Relaxed surfaces of Y3C4 (P4/mnc)

Miller indices refer to the conventional cell with roughly a = 8.1 Å, c = 16.0 Å. A slab's termination, or an adsorbate's site, needn't be the most stable one. Unless it was free, the lattice is the bulk crystal's, which may come from another functional.

A (100) slab (40 C and 30 Y atoms), relaxed in RPBE:
70
Lattice="8.1818 0 0 0 16.1551 0 0 0 26.0052" pbc="T T F"
Y 1.416 0 7.86
C 7.422 0 8.55
Y 7.289 2.382 8.719
Y 7.289 13.773 8.719
C 4.885 2.448 9.323
C 4.885 13.707 9.323
Y 4.92 0 9.454
C 5.237 3.686 9.731
C 5.237 12.469 9.731
C 2.453 0 9.947
Y 2.457 2.416 10.167
Y 2.457 13.739 10.167
C 5.834 4.657 10.397
C 5.834 11.499 10.397
C 0.148 7.443 10.766
C 0.148 8.712 10.766
C 0.102 2.545 10.866
C 0.102 13.61 10.866
Y 0.061 0 10.993
Y 8.127 5.021 11.095
Y 8.127 11.134 11.095
Y 5.833 2.39 11.771
Y 2.453 8.078 11.85
Y 5.833 13.765 11.771
C 5.618 0 11.888
C 2.451 5.175 11.903
C 2.451 10.981 11.903
C 2.847 3.956 12.303
C 2.847 12.199 12.303
C 3.25 2.666 12.549
Y 4.906 5.75 12.532
Y 4.906 10.405 12.532
C 3.25 13.489 12.549
C 4.724 8.078 12.612
Y 3.309 0 12.679
Y 7.4 8.078 13.326
C 0.634 0 13.393
Y 0.815 2.328 13.474
C 7.341 5.411 13.456
C 7.341 10.744 13.456
Y 0.815 13.828 13.474
C 6.938 4.121 13.702
C 6.938 12.034 13.702
C 6.542 2.903 14.102
C 1.527 8.078 14.117
C 6.542 13.252 14.102
Y 6.544 0 14.155
Y 1.742 5.687 14.234
Y 1.742 10.468 14.234
Y 4.036 3.057 14.91
Y 4.036 13.098 14.91
Y 4.152 8.078 15.012
C 4.193 5.532 15.14
C 4.193 10.623 15.14
C 4.239 0.634 15.239
C 4.239 15.521 15.239
C 1.743 3.421 15.608
C 1.743 12.734 15.608
Y 6.547 5.661 15.839
Y 6.547 10.494 15.839
C 6.544 8.078 16.058
C 1.146 4.392 16.274
C 1.146 11.763 16.274
Y 0.829 8.078 16.551
C 0.794 5.63 16.683
C 0.794 10.525 16.683
Y 3.198 5.695 17.287
Y 3.198 10.46 17.287
C 3.331 8.078 17.455
Y 5.507 8.078 18.145

A (100) slab with N added as an adsorbate (40 C, 1 N and 30 Y atoms), relaxed in RPBE with the first 49 atoms held:
71
Lattice="8.1818 0 0 0 16.1551 0 0 0 26.0052" pbc="T T F"
Y 1.416 0 6.61
C 7.422 0 7.3
Y 7.289 2.382 7.469
Y 7.289 13.773 7.469
C 4.885 2.448 8.073
C 4.885 13.707 8.073
Y 4.92 0 8.204
C 5.237 3.686 8.481
C 5.237 12.469 8.481
C 2.453 0 8.697
Y 2.457 2.416 8.917
Y 2.457 13.739 8.917
C 5.834 4.657 9.147
C 5.834 11.499 9.147
C 0.148 7.443 9.516
C 0.148 8.712 9.516
C 0.102 2.545 9.616
C 0.102 13.61 9.616
Y 0.061 0 9.743
Y 8.127 5.021 9.845
Y 8.127 11.134 9.845
Y 5.833 2.39 10.521
Y 5.833 13.765 10.521
C 5.618 0 10.638
Y 2.453 8.078 10.6
C 2.451 5.175 10.653
C 2.451 10.981 10.653
C 2.847 3.956 11.053
C 2.847 12.199 11.053
C 3.25 2.666 11.299
Y 4.906 5.75 11.282
Y 4.906 10.405 11.282
C 3.25 13.489 11.299
Y 3.309 0 11.429
C 4.724 8.078 11.362
C 0.634 0 12.143
Y 7.4 8.078 12.076
Y 0.815 2.328 12.224
C 7.341 5.411 12.206
C 7.341 10.744 12.206
Y 0.815 13.828 12.224
C 6.938 4.121 12.452
C 6.938 12.034 12.452
Y 6.544 0 12.905
C 6.542 2.903 12.852
C 1.527 8.078 12.867
C 6.542 13.252 12.852
Y 1.742 5.687 12.984
Y 1.742 10.468 12.984
Y 4.012 3.066 13.637
C 4.155 5.498 13.71
Y 4.017 13.091 13.66
Y 4.163 8.051 13.776
C 4.179 10.655 13.867
C 4.261 0.624 13.978
C 4.245 15.514 14.009
C 1.718 12.759 14.345
C 1.753 3.411 14.364
Y 6.554 10.459 14.556
C 6.581 8.13 14.705
Y 6.485 5.582 14.763
C 1.143 4.393 15.017
C 1.117 11.792 15.013
Y 0.841 8.054 15.296
C 0.793 5.628 15.399
C 0.761 10.56 15.438
Y 3.299 5.616 16.046
Y 3.13 10.463 16.042
C 3.258 8.18 16.157
N 5.371 5.854 16.658
Y 5.509 7.897 16.926

A (100) slab with N added as an adsorbate (40 C, 1 N and 30 Y atoms), relaxed in RPBE with the first 49 atoms held:
71
Lattice="8.1818 0 0 0 16.1551 0 0 0 26.0052" pbc="T T F"
Y 1.416 0 6.61
C 7.422 0 7.3
Y 7.289 2.382 7.469
Y 7.289 13.773 7.469
C 4.885 2.448 8.073
C 4.885 13.707 8.073
Y 4.92 0 8.204
C 5.237 3.686 8.481
C 5.237 12.469 8.481
C 2.453 0 8.697
Y 2.457 2.416 8.917
Y 2.457 13.739 8.917
C 5.834 4.657 9.147
C 5.834 11.499 9.147
C 0.148 7.443 9.516
C 0.148 8.712 9.516
C 0.102 2.545 9.616
C 0.102 13.61 9.616
Y 0.061 0 9.743
Y 8.127 5.021 9.845
Y 8.127 11.134 9.845
Y 5.833 2.39 10.521
Y 5.833 13.765 10.521
C 5.618 0 10.638
Y 2.453 8.078 10.6
C 2.451 5.175 10.653
C 2.451 10.981 10.653
C 2.847 3.956 11.053
C 2.847 12.199 11.053
C 3.25 2.666 11.299
Y 4.906 5.75 11.282
Y 4.906 10.405 11.282
C 3.25 13.489 11.299
Y 3.309 0 11.429
C 4.724 8.078 11.362
C 0.634 0 12.143
Y 7.4 8.078 12.076
Y 0.815 2.328 12.224
C 7.341 5.411 12.206
C 7.341 10.744 12.206
Y 0.815 13.828 12.224
C 6.938 4.121 12.452
C 6.938 12.034 12.452
Y 6.544 0 12.905
C 6.542 2.903 12.852
C 1.527 8.078 12.867
C 6.542 13.252 12.852
Y 1.742 5.687 12.984
Y 1.742 10.468 12.984
Y 4.062 3.023 13.591
Y 4.058 13.137 13.592
C 4.167 5.511 13.824
Y 4.149 8.08 13.774
C 4.161 10.651 13.823
C 4.245 0.636 13.985
C 4.251 15.524 13.983
C 1.801 3.398 14.396
C 1.795 12.774 14.388
Y 6.533 5.659 14.604
Y 6.514 10.488 14.598
C 6.52 8.076 14.856
C 1.096 4.351 14.994
C 1.066 11.828 14.974
Y 0.887 8.086 15.322
C 0.744 5.588 15.4
C 0.704 10.597 15.385
Y 3.18 5.28 15.957
Y 3.132 10.93 15.965
N 3.255 7.437 16.314
C 3.242 8.725 16.324
Y 5.523 8.041 16.921

A (100) slab with C added as an adsorbate (41 C and 30 Y atoms), relaxed in RPBE with the first 49 atoms held:
71
Lattice="8.1818 0 0 0 16.1551 0 0 0 26.0052" pbc="T T F"
Y 1.416 0 6.61
C 7.422 0 7.3
Y 7.289 2.382 7.469
Y 7.289 13.773 7.469
C 4.885 2.448 8.073
C 4.885 13.707 8.073
Y 4.92 0 8.204
C 5.237 3.686 8.481
C 5.237 12.469 8.481
C 2.453 0 8.697
Y 2.457 2.416 8.917
Y 2.457 13.739 8.917
C 5.834 4.657 9.147
C 5.834 11.499 9.147
C 0.148 7.443 9.516
C 0.148 8.712 9.516
C 0.102 2.545 9.616
C 0.102 13.61 9.616
Y 0.061 0 9.743
Y 8.127 5.021 9.845
Y 8.127 11.134 9.845
Y 5.833 2.39 10.521
Y 5.833 13.765 10.521
C 5.618 0 10.638
Y 2.453 8.078 10.6
C 2.451 5.175 10.653
C 2.451 10.981 10.653
C 2.847 3.956 11.053
C 2.847 12.199 11.053
C 3.25 2.666 11.299
Y 4.906 5.75 11.282
Y 4.906 10.405 11.282
C 3.25 13.489 11.299
Y 3.309 0 11.429
C 4.724 8.078 11.362
C 0.634 0 12.143
Y 7.4 8.078 12.076
Y 0.815 2.328 12.224
C 7.341 5.411 12.206
C 7.341 10.744 12.206
Y 0.815 13.828 12.224
C 6.938 4.121 12.452
C 6.938 12.034 12.452
Y 6.544 0 12.905
C 6.542 2.903 12.852
C 1.527 8.078 12.867
C 6.542 13.252 12.852
Y 1.742 5.687 12.984
Y 1.742 10.468 12.984
Y 4.036 3.04 13.64
Y 4.036 13.115 13.64
Y 4.1 8.078 13.796
C 4.194 5.53 13.903
C 4.194 10.625 13.903
C 4.243 0.635 13.995
C 4.243 15.52 13.995
C 6.681 8.078 14.299
C 1.759 3.439 14.378
C 1.759 12.716 14.378
Y 6.522 5.62 14.595
Y 6.522 10.535 14.595
C 1.121 4.399 15.025
C 1.121 11.756 15.025
Y 0.857 8.078 15.343
C 0.753 5.632 15.433
C 0.753 10.523 15.433
C 6.245 8.078 15.559
Y 3.17 5.637 16.021
Y 3.17 10.519 16.021
C 3.17 8.078 16.23
Y 5.03 8.078 17.482

A (100) slab with C added as an adsorbate (41 C and 30 Y atoms), relaxed in RPBE with the first 49 atoms held:
71
Lattice="8.1818 0 0 0 16.1551 0 0 0 26.0052" pbc="T T F"
Y 1.416 0 6.61
C 7.422 0 7.3
Y 7.289 2.382 7.469
Y 7.289 13.773 7.469
C 4.885 2.448 8.073
C 4.885 13.707 8.073
Y 4.92 0 8.204
C 5.237 3.686 8.481
C 5.237 12.469 8.481
C 2.453 0 8.697
Y 2.457 2.416 8.917
Y 2.457 13.739 8.917
C 5.834 4.657 9.147
C 5.834 11.499 9.147
C 0.148 7.443 9.516
C 0.148 8.712 9.516
C 0.102 2.545 9.616
C 0.102 13.61 9.616
Y 0.061 0 9.743
Y 8.127 5.021 9.845
Y 8.127 11.134 9.845
Y 5.833 2.39 10.521
Y 5.833 13.765 10.521
C 5.618 0 10.638
Y 2.453 8.078 10.6
C 2.451 5.175 10.653
C 2.451 10.981 10.653
C 2.847 3.956 11.053
C 2.847 12.199 11.053
C 3.25 2.666 11.299
Y 4.906 5.75 11.282
Y 4.906 10.405 11.282
C 3.25 13.489 11.299
Y 3.309 0 11.429
C 4.724 8.078 11.362
C 0.634 0 12.143
Y 7.4 8.078 12.076
Y 0.815 2.328 12.224
C 7.341 5.411 12.206
C 7.341 10.744 12.206
Y 0.815 13.828 12.224
C 6.938 4.121 12.452
C 6.938 12.034 12.452
Y 6.544 0 12.905
C 6.542 2.903 12.852
C 1.527 8.078 12.867
C 6.542 13.252 12.852
Y 1.742 5.687 12.984
Y 1.742 10.468 12.984
Y 4.059 3.015 13.587
Y 4.058 13.14 13.588
Y 4.149 8.079 13.784
C 4.16 5.504 13.857
C 4.161 10.65 13.854
C 4.248 0.633 13.987
C 4.248 15.522 13.99
C 1.813 3.394 14.404
C 1.808 12.763 14.402
Y 6.524 5.66 14.595
Y 6.524 10.493 14.596
C 6.5 8.077 14.861
C 1.072 4.34 14.98
C 1.075 11.813 14.981
Y 0.864 8.076 15.333
C 0.709 5.572 15.382
C 0.712 10.58 15.382
Y 3.15 5.186 15.967
Y 3.155 10.96 15.965
C 3.176 7.419 16.437
C 3.179 8.726 16.425
Y 5.538 8.067 16.925

A (100) slab (40 C and 30 Y atoms), relaxed in RPBE with the first 49 atoms held:
70
Lattice="8.1818 0 0 0 16.1551 0 0 0 26.0052" pbc="T T F"
Y 1.416 0 6.61
C 7.422 0 7.3
Y 7.289 2.382 7.469
Y 7.289 13.773 7.469
C 4.885 2.448 8.073
C 4.885 13.707 8.073
Y 4.92 0 8.204
C 5.237 3.686 8.481
C 5.237 12.469 8.481
C 2.453 0 8.697
Y 2.457 2.416 8.917
Y 2.457 13.739 8.917
C 5.834 4.657 9.147
C 5.834 11.499 9.147
C 0.148 7.443 9.516
C 0.148 8.712 9.516
C 0.102 2.545 9.616
C 0.102 13.61 9.616
Y 0.061 0 9.743
Y 8.127 5.021 9.845
Y 8.127 11.134 9.845
Y 5.833 2.39 10.521
Y 5.833 13.765 10.521
C 5.618 0 10.638
Y 2.453 8.078 10.6
C 2.451 5.175 10.653
C 2.451 10.981 10.653
C 2.847 3.956 11.053
C 2.847 12.199 11.053
C 3.25 2.666 11.299
Y 4.906 5.75 11.282
Y 4.906 10.405 11.282
C 3.25 13.489 11.299
Y 3.309 0 11.429
C 4.724 8.078 11.362
C 0.634 0 12.143
Y 7.4 8.078 12.076
Y 0.815 2.328 12.224
C 7.341 5.411 12.206
C 7.341 10.744 12.206
Y 0.815 13.828 12.224
C 6.938 4.121 12.452
C 6.938 12.034 12.452
Y 6.544 0 12.905
C 6.542 2.903 12.852
C 1.527 8.078 12.867
C 6.542 13.252 12.852
Y 1.742 5.687 12.984
Y 1.742 10.468 12.984
Y 4.036 3.057 13.66
Y 4.036 13.098 13.66
Y 4.151 8.078 13.762
C 4.191 5.532 13.89
C 4.191 10.623 13.89
C 4.239 0.634 13.989
C 4.239 15.521 13.989
C 1.742 3.421 14.358
C 1.742 12.735 14.358
Y 6.547 5.663 14.589
Y 6.547 10.492 14.589
C 6.543 8.078 14.809
C 1.145 4.392 15.024
C 1.145 11.763 15.024
Y 0.829 8.078 15.301
C 0.792 5.629 15.432
C 0.792 10.526 15.432
Y 3.197 5.694 16.036
Y 3.197 10.461 16.036
C 3.328 8.078 16.205
Y 5.504 8.078 16.895

A (100) slab with H added as an adsorbate (40 C, 1 H and 30 Y atoms), relaxed in RPBE with the first 49 atoms held:
71
Lattice="8.1818 0 0 0 16.1551 0 0 0 26.0052" pbc="T T F"
Y 1.416 0 6.61
C 7.422 0 7.3
Y 7.289 2.382 7.469
Y 7.289 13.773 7.469
C 4.885 2.448 8.073
C 4.885 13.707 8.073
Y 4.92 0 8.204
C 5.237 3.686 8.481
C 5.237 12.469 8.481
C 2.453 0 8.697
Y 2.457 2.416 8.917
Y 2.457 13.739 8.917
C 5.834 4.657 9.147
C 5.834 11.499 9.147
C 0.148 7.443 9.516
C 0.148 8.712 9.516
C 0.102 2.545 9.616
C 0.102 13.61 9.616
Y 0.061 0 9.743
Y 8.127 5.021 9.845
Y 8.127 11.134 9.845
Y 5.833 2.39 10.521
Y 5.833 13.765 10.521
C 5.618 0 10.638
Y 2.453 8.078 10.6
C 2.451 5.175 10.653
C 2.451 10.981 10.653
C 2.847 3.956 11.053
C 2.847 12.199 11.053
C 3.25 2.666 11.299
Y 4.906 5.75 11.282
Y 4.906 10.405 11.282
C 3.25 13.489 11.299
Y 3.309 0 11.429
C 4.724 8.078 11.362
C 0.634 0 12.143
Y 7.4 8.078 12.076
Y 0.815 2.328 12.224
C 7.341 5.411 12.206
C 7.341 10.744 12.206
Y 0.815 13.828 12.224
C 6.938 4.121 12.452
C 6.938 12.034 12.452
Y 6.544 0 12.905
C 6.542 2.903 12.852
C 1.527 8.078 12.867
C 6.542 13.252 12.852
Y 1.742 5.687 12.984
Y 1.742 10.468 12.984
Y 4.034 3.043 13.63
Y 4.042 13.101 13.66
Y 4.147 8.08 13.759
C 4.192 5.525 13.869
C 4.192 10.62 13.886
C 4.242 0.632 13.991
C 4.245 15.519 14.003
C 1.767 3.434 14.38
C 1.745 12.731 14.366
Y 6.532 5.642 14.61
Y 6.552 10.493 14.565
C 6.543 8.083 14.813
C 1.15 4.4 15.039
C 1.141 11.763 15.028
Y 0.832 8.068 15.3
C 0.784 5.635 15.44
C 0.789 10.524 15.439
Y 3.236 5.655 16.009
Y 3.178 10.464 16.036
C 3.34 8.091 16.2
H 5.426 5.743 16.794
Y 5.512 7.987 16.872

A (100) slab with H added as an adsorbate (40 C, 1 H and 30 Y atoms), relaxed in RPBE with the first 49 atoms held:
71
Lattice="8.1818 0 0 0 16.1551 0 0 0 26.0052" pbc="T T F"
Y 1.416 0 6.61
C 7.422 0 7.3
Y 7.289 2.382 7.469
Y 7.289 13.773 7.469
C 4.885 2.448 8.073
C 4.885 13.707 8.073
Y 4.92 0 8.204
C 5.237 3.686 8.481
C 5.237 12.469 8.481
C 2.453 0 8.697
Y 2.457 2.416 8.917
Y 2.457 13.739 8.917
C 5.834 4.657 9.147
C 5.834 11.499 9.147
C 0.148 7.443 9.516
C 0.148 8.712 9.516
C 0.102 2.545 9.616
C 0.102 13.61 9.616
Y 0.061 0 9.743
Y 8.127 5.021 9.845
Y 8.127 11.134 9.845
Y 5.833 2.39 10.521
Y 5.833 13.765 10.521
C 5.618 0 10.638
Y 2.453 8.078 10.6
C 2.451 5.175 10.653
C 2.451 10.981 10.653
C 2.847 3.956 11.053
C 2.847 12.199 11.053
C 3.25 2.666 11.299
Y 4.906 5.75 11.282
Y 4.906 10.405 11.282
C 3.25 13.489 11.299
Y 3.309 0 11.429
C 4.724 8.078 11.362
C 0.634 0 12.143
Y 7.4 8.078 12.076
Y 0.815 2.328 12.224
C 7.341 5.411 12.206
C 7.341 10.744 12.206
Y 0.815 13.828 12.224
C 6.938 4.121 12.452
C 6.938 12.034 12.452
Y 6.544 0 12.905
C 6.542 2.903 12.852
C 1.527 8.078 12.867
C 6.542 13.252 12.852
Y 1.742 5.687 12.984
Y 1.742 10.468 12.984
H 1.043 0.001 13.208
Y 4.039 3.055 13.647
Y 4.039 13.1 13.647
Y 4.153 8.078 13.762
C 4.188 5.532 13.898
C 4.188 10.623 13.898
C 4.214 0.637 13.951
C 4.214 15.518 13.951
C 1.714 3.394 14.333
C 1.714 12.761 14.333
Y 6.545 5.661 14.587
Y 6.545 10.494 14.587
C 6.547 8.078 14.812
C 1.144 4.376 15.012
C 1.144 11.779 15.012
Y 0.829 8.078 15.299
C 0.804 5.615 15.426
C 0.804 10.54 15.426
Y 3.202 5.698 16.042
Y 3.202 10.457 16.042
C 3.329 8.078 16.207
Y 5.508 8.078 16.897

A (100) slab with OH added as an adsorbate (40 C, 1 H, 1 O and 30 Y atoms), relaxed in RPBE with the first 49 atoms held:
72
Lattice="8.1818 0 0 0 16.1551 0 0 0 26.0052" pbc="T T F"
Y 1.416 0 6.61
C 7.422 0 7.3
Y 7.289 2.382 7.469
Y 7.289 13.773 7.469
C 4.885 2.448 8.073
C 4.885 13.707 8.073
Y 4.92 0 8.204
C 5.237 3.686 8.481
C 5.237 12.469 8.481
C 2.453 0 8.697
Y 2.457 2.416 8.917
Y 2.457 13.739 8.917
C 5.834 4.657 9.147
C 5.834 11.499 9.147
C 0.148 7.443 9.516
C 0.148 8.712 9.516
C 0.102 2.545 9.616
C 0.102 13.61 9.616
Y 0.061 0 9.743
Y 8.127 5.021 9.845
Y 8.127 11.134 9.845
Y 5.833 2.39 10.521
Y 5.833 13.765 10.521
C 5.618 0 10.638
Y 2.453 8.078 10.6
C 2.451 5.175 10.653
C 2.451 10.981 10.653
C 2.847 3.956 11.053
C 2.847 12.199 11.053
C 3.25 2.666 11.299
Y 4.906 5.75 11.282
Y 4.906 10.405 11.282
C 3.25 13.489 11.299
Y 3.309 0 11.429
C 4.724 8.078 11.362
C 0.634 0 12.143
Y 7.4 8.078 12.076
Y 0.815 2.328 12.224
C 7.341 5.411 12.206
C 7.341 10.744 12.206
Y 0.815 13.828 12.224
C 6.938 4.121 12.452
C 6.938 12.034 12.452
Y 6.544 0 12.905
C 6.542 2.903 12.852
C 1.527 8.078 12.867
C 6.542 13.252 12.852
Y 1.742 5.687 12.984
Y 1.742 10.468 12.984
Y 4.035 13.11 13.622
Y 4.039 3.055 13.661
Y 4.148 8.078 13.755
C 4.193 10.63 13.849
C 4.195 5.529 13.888
C 4.246 0.636 14.004
C 4.246 15.522 13.995
C 1.741 3.424 14.364
C 1.774 12.721 14.378
Y 6.555 5.661 14.571
Y 6.526 10.51 14.615
C 6.546 8.076 14.8
C 1.145 4.395 15.028
C 1.155 11.759 15.042
Y 0.838 8.091 15.304
C 0.797 5.636 15.437
C 0.785 10.529 15.455
Y 3.187 5.699 16.036
Y 3.251 10.52 16.004
C 3.335 8.079 16.181
Y 5.513 8.151 16.881
O 5.447 10.474 16.945
H 5.931 11.03 17.576

A (001) slab (40 C and 30 Y atoms), relaxed in r2SCAN with the first 25 atoms held:
70
Lattice="8.118 0 0 0 8.118 0 0 0 29.6044" pbc="T T F"
C 4.059 4.059 12.656
Y 0 0 13.305
C 2.473 0.859 13.305
Y 4.835 1.64 13.305
C 7.259 2.473 13.305
Y 1.64 3.283 13.305
Y 6.478 4.835 13.305
C 0.859 5.645 13.305
Y 3.283 6.478 13.305
C 5.645 7.259 13.305
C 4.059 4.059 13.953
Y 2.34 0.81 15.651
Y 7.308 2.34 15.651
Y 0.81 5.778 15.651
Y 5.778 7.308 15.651
C 0 0 15.822
C 4.856 1.572 16.083
C 1.572 3.262 16.083
C 6.546 4.856 16.083
C 3.262 6.546 16.083
Y 4.059 4.059 16.302
C 5.274 1.215 17.305
C 1.215 2.844 17.305
C 6.903 5.274 17.305
C 2.844 6.903 17.305
Y 3.26 1.753 7.61
Y 6.365 3.26 7.61
Y 1.753 4.858 7.61
Y 4.858 6.365 7.61
C 4.059 4.059 7.765
C 5.623 0.837 8.195
C 0.837 2.495 8.195
C 7.281 5.623 8.195
C 2.495 7.281 8.195
Y 0 0 8.419
C 5.229 1.286 9.41
C 1.286 2.889 9.41
C 6.832 5.229 9.41
C 2.889 6.832 9.41
Y 4.059 4.059 10.362
C 0 0 10.699
C 4.845 1.575 10.655
C 1.575 3.273 10.655
C 6.543 4.845 10.655
C 3.273 6.543 10.655
Y 2.364 0.81 10.964
Y 7.308 2.364 10.964
Y 0.81 5.754 10.964
Y 5.754 7.308 10.964
Y 0 0 18.32
C 5.666 0.778 18.507
C 0.778 2.452 18.507
C 7.34 5.666 18.507
C 2.452 7.34 18.507
C 4.059 4.059 18.763
Y 3.238 1.733 18.907
Y 6.385 3.238 18.907
Y 1.733 4.88 18.907
Y 4.88 6.385 18.907
C 0 0 20.873
C 3.231 1.58 21.144
C 6.538 3.231 21.144
C 1.58 4.887 21.144
C 4.887 6.538 21.144
Y 5.56 0.838 21.311
Y 0.838 2.558 21.311
Y 4.059 4.059 21.286
Y 7.28 5.56 21.311
Y 2.558 7.28 21.311
C 0 0 22.133

A (101) slab (80 C and 60 Y atoms), relaxed in r2SCAN with the first 56 atoms held:
140
Lattice="8.118 0 0 0 17.9433 0 0 0 29.6012" pbc="T T F"
C 4.059 7.544 11.937
C 0 16.516 11.937
Y 0.776 4.557 12.26
Y 3.283 13.529 12.26
C 5.631 1.346 12.45
C 6.546 10.317 12.45
Y 6.399 7.025 12.582
Y 5.778 15.996 12.582
C 3.2 4.18 13.004
C 0.859 13.152 13.004
Y 0 0.789 13.062
Y 4.059 9.761 13.062
C 0.797 7.065 13.457
C 3.262 16.037 13.457
Y 5.698 3.814 13.726
C 1.215 8.317 13.692
Y 6.478 12.785 13.726
C 2.844 17.288 13.692
C 2.487 0.624 13.872
Y 3.249 6.333 13.947
C 1.572 9.596 13.872
Y 0.81 15.304 13.947
C 0 2.884 14.125
C 4.059 11.856 14.125
C 0 4.041 14.712
C 4.059 13.013 14.712
Y 4.869 0.593 14.89
Y 7.308 9.564 14.89
C 5.631 6.301 14.964
C 6.546 15.272 14.964
Y 2.419 3.111 15.11
C 5.274 7.58 15.144
Y 1.64 12.083 15.11
C 6.903 16.552 15.144
C 4.856 8.831 15.379
C 7.321 17.803 15.379
C 4.918 2.745 15.833
Y 0 6.136 15.774
C 7.259 11.717 15.833
Y 4.059 15.107 15.774
Y 2.34 8.872 16.254
Y 1.719 17.844 16.254
C 2.487 5.579 16.386
C 1.572 14.551 16.386
Y 7.342 2.368 16.576
Y 4.835 11.34 16.576
C 0 8.353 16.899
C 4.059 17.324 16.899
Y 4.869 4.777 17.013
Y 7.308 13.749 17.013
C 1.586 2.015 17.272
C 2.844 6.48 17.312
C 2.473 10.986 17.272
C 1.215 15.452 17.312
Y 5.778 8.139 17.699
Y 6.399 17.111 17.699
Y 4.938 4.206 7.702
Y 7.239 13.177 7.702
Y 2.618 6.841 8.04
Y 1.441 15.813 8.04
C 6.961 2.593 8.085
C 5.216 11.564 8.085
C 6.396 1.422 8.213
C 5.781 10.394 8.213
C 7.285 3.876 8.298
C 4.892 12.847 8.298
C 4.781 6.374 8.63
C 7.396 15.346 8.63
Y 4.095 0.919 8.685
Y 8.082 9.891 8.685
Y 1.576 3.527 8.921
Y 2.483 12.499 8.921
C 1.673 0.182 9.154
C 2.386 9.154 9.154
Y 7.261 5.981 9.445
Y 4.916 14.953 9.445
C 3.99 3.025 9.624
C 0.069 11.996 9.624
Y 4.873 8.507 9.721
Y 7.304 17.479 9.721
C 1.604 5.761 9.853
C 2.455 14.733 9.853
C 1.296 1.114 10.032
C 2.763 10.085 10.032
Y 6.406 2.808 10.487
Y 5.771 11.78 10.487
C 7.33 8.503 10.631
C 4.847 17.475 10.631
Y 4.036 5.28 10.811
Y 0.023 14.252 10.811
C 0.811 2.062 10.862
C 3.248 11.034 10.862
Y 1.729 7.752 11.168
Y 2.33 16.723 11.168
C 5.275 0.458 11.516
C 6.557 4.96 11.507
C 6.902 9.43 11.516
C 5.62 13.931 11.507
Y 3.213 2.145 11.845
Y 0.846 11.117 11.845
C 7.301 4.772 17.903
C 4.876 13.744 17.903
Y 4.066 1.64 18.059
Y 8.111 10.612 18.059
C 3.259 7.402 18.201
C 0.8 16.373 18.201
Y 1.699 4.115 18.35
Y 2.36 13.086 18.35
C 6.875 5.758 18.716
C 5.302 14.73 18.716
C 6.522 1.188 18.892
C 5.655 10.16 18.892
Y 0.831 7.448 19.152
Y 3.228 16.42 19.152
C 4.169 3.874 19.312
C 8.008 12.845 19.312
Y 0.775 0.889 19.56
C 6.481 6.675 19.594
Y 3.284 9.86 19.56
C 5.695 15.647 19.594
Y 6.527 3.414 19.834
Y 5.65 12.386 19.834
C 3.35 0.6 20.228
Y 3.967 6.181 20.231
C 0.709 9.572 20.228
Y 0.092 15.152 20.231
C 0.797 3.068 20.529
C 3.262 12.04 20.529
C 1.68 5.52 20.593
C 2.379 14.491 20.593
C 1.122 4.352 20.732
C 2.937 13.324 20.732
Y 6.57 8.969 20.771
Y 5.607 17.941 20.771
Y 3.102 2.706 21.137
Y 0.957 11.677 21.137
C 4.099 8.301 21.492
C 8.078 17.273 21.492
C 7.52 0.225 22.176
C 4.657 9.197 22.176
